Relaxed crystal structures

Ni3Sn2 (Pnma), relaxed in r2SCAN:
{"group": "Pnma", "cell": {"a": 7.095, "b": 5.16, "c": 8.114}, "sites": [["Ni", "8d", 0.2356, 0.0041, 0.124], ["Ni", "4c", 0.9077, 0.25, 0.1278], ["Sn", "4c", 0.5605, 0.25, 0.0962], ["Sn", "4c", 0.5961, 0.25, 0.6406]]}

Ni3Al2 (I4/mmm), relaxed in r2SCAN:
{"group": "I4/mmm", "cell": {"a": 2.868, "c": 13.926}, "sites": [["Ni", "2a", 0, 0, 0], ["Ni", "4e", 0, 0, 0.1978], ["Al", "4e", 0, 0, 0.3955]]}

Ni3Al2 (P-1), relaxed in r2SCAN:
{"group": "P-1", "cell": {"a": 5.519, "b": 4.92, "c": 10.747, "alpha": 71.65, "beta": 96.74, "gamma": 123.93}, "sites": [["Al", "1a", 0, 0, 0], ["Al", "1d", 0.5, 0, 0], ["Ni", "1e", 0.5, 0.5, 0], ["Ni", "1c", 0, 0.5, 0], ["Al", "2i", 0.2055, 0.3189, 0.203], ["Al", "2i", 0.7157, 0.3343, 0.2055], ["Ni", "2i", 0.7072, 0.826, 0.2022], ["Ni", "2i", 0.2145, 0.8351, 0.1956], ["Al", "2i", 0.4031, 0.6538, 0.4005], ["Ni", "2i", 0.9245, 0.6485, 0.4019], ["Ni", "2i", 0.9143, 0.139, 0.3993], ["Ni", "2i", 0.4183, 0.161, 0.3984]]}

Ni3Be2 (I4/mmm), relaxed in r2SCAN:
{"group": "I4/mmm", "cell": {"a": 2.539, "c": 13.963}, "sites": [["Ni", "2a", 0, 0, 0], ["Ni", "4e", 0, 0, 0.1888], ["Be", "4e", 0, 0, 0.4039]]}

Ni3Be2 (I4/mmm), relaxed in r2SCAN:
{"group": "I4/mmm", "cell": {"a": 2.547, "c": 41.796}, "sites": [["Ni", "2a", 0, 0, 0], ["Ni", "4e", 0, 0, 0.0632], ["Ni", "4e", 0, 0, 0.1264], ["Ni", "4e", 0, 0, 0.1899], ["Ni", "4e", 0, 0, 0.2694], ["Be", "4e", 0, 0, 0.4683], ["Be", "4e", 0, 0, 0.405], ["Be", "4e", 0, 0, 0.3414]]}

Ni3Be2 (P4/mmm), relaxed in r2SCAN:
{"group": "P4/mmm", "cell": {"a": 2.543, "c": 13.975}, "sites": [["Ni", "1a", 0, 0, 0], ["Ni", "2g", 0, 0, 0.1891], ["Ni", "2g", 0, 0, 0.3793], ["Ni", "1d", 0.5, 0.5, 0.5], ["Be", "2h", 0.5, 0.5, 0.0951], ["Be", "2h", 0.5, 0.5, 0.286]]}

Ni3Be2 (P4/mmm), relaxed in r2SCAN:
{"group": "P4/mmm", "cell": {"a": 2.542, "c": 27.999}, "sites": [["Ni", "1a", 0, 0, 0], ["Ni", "2g", 0, 0, 0.0954], ["Ni", "2g", 0, 0, 0.1906], ["Ni", "2g", 0, 0, 0.2853], ["Ni", "2g", 0, 0, 0.3802], ["Ni", "2h", 0.5, 0.5, 0.4411], ["Ni", "1b", 0, 0, 0.5], ["Be", "2h", 0.5, 0.5, 0.0476], ["Be", "2h", 0.5, 0.5, 0.143], ["Be", "2h", 0.5, 0.5, 0.2382], ["Be", "2h", 0.5, 0.5, 0.3336]]}

Ni3Be2 (P4/mmm), relaxed in PBEsol:
{"group": "P4/mmm", "cell": {"a": 2.529, "c": 13.991}, "sites": [["Be", "1a", 0, 0, 0], ["Ni", "2h", 0.5, 0.5, 0.0943], ["Be", "2g", 0, 0, 0.1913], ["Ni", "2h", 0.5, 0.5, 0.2837], ["Ni", "2g", 0, 0, 0.4055], ["Be", "1d", 0.5, 0.5, 0.5]]}

Ni3Cu2 (C2/m), relaxed in PBEsol:
{"group": "C2/m", "cell": {"a": 17.707, "b": 2.473, "c": 9.89, "beta": 98.06}, "sites": [["Cu", "2a", 0, 0, 0], ["Cu", "2c", 0, 0, 0.5], ["Cu", "4i", -0.0002, 0, 0.2532], ["Cu", "4i", 0.6017, 0, 0.1515], ["Cu", "4i", 0.602, 0, 0.8997], ["Ni", "4i", 0.6034, 0, 0.4022], ["Ni", "4i", 0.6036, 0, 0.6493], ["Ni", "4i", 0.2027, 0, 0.0516], ["Ni", "4i", 0.2016, 0, 0.3019], ["Ni", "4i", 0.2008, 0, 0.5495], ["Ni", "4i", 0.2016, 0, 0.7991]]}

Ni3Cu2 (C2/m), relaxed in r2SCAN:
{"group": "C2/m", "cell": {"a": 17.734, "b": 2.484, "c": 9.954, "beta": 98.19}, "sites": [["Cu", "2a", 0, 0, 0], ["Cu", "2c", 0, 0, 0.5], ["Cu", "4i", -0.0003, 0, 0.2531], ["Cu", "4i", 0.6016, 0, 0.1514], ["Cu", "4i", 0.602, 0, 0.9], ["Ni", "4i", 0.6035, 0, 0.4022], ["Ni", "4i", 0.6038, 0, 0.6494], ["Ni", "4i", 0.2032, 0, 0.0522], ["Ni", "4i", 0.2017, 0, 0.3021], ["Ni", "4i", 0.2005, 0, 0.549], ["Ni", "4i", 0.2017, 0, 0.7992]]}

Ni3Cu2 (R-3m), relaxed in r2SCAN:
{"group": "R-3m", "cell": {"a": 2.482, "c": 30.509}, "sites": [["Ni", "3a", 0, 0, 0], ["Ni", "6c", 0, 0, 0.3984], ["Cu", "6c", 0, 0, 0.2009]]}

Ni3Cu2 (I4/mmm), relaxed in r2SCAN:
{"group": "I4/mmm", "cell": {"a": 2.478, "c": 53.12}, "sites": [["Ni", "2a", 0, 0, 0], ["Ni", "4e", 0, 0, 0.4675], ["Ni", "4e", 0, 0, 0.0651], ["Ni", "4e", 0, 0, 0.4024], ["Ni", "4e", 0, 0, 0.1296], ["Cu", "4e", 0, 0, 0.3365], ["Cu", "4e", 0, 0, 0.1981], ["Cu", "4e", 0, 0, 0.2673]]}
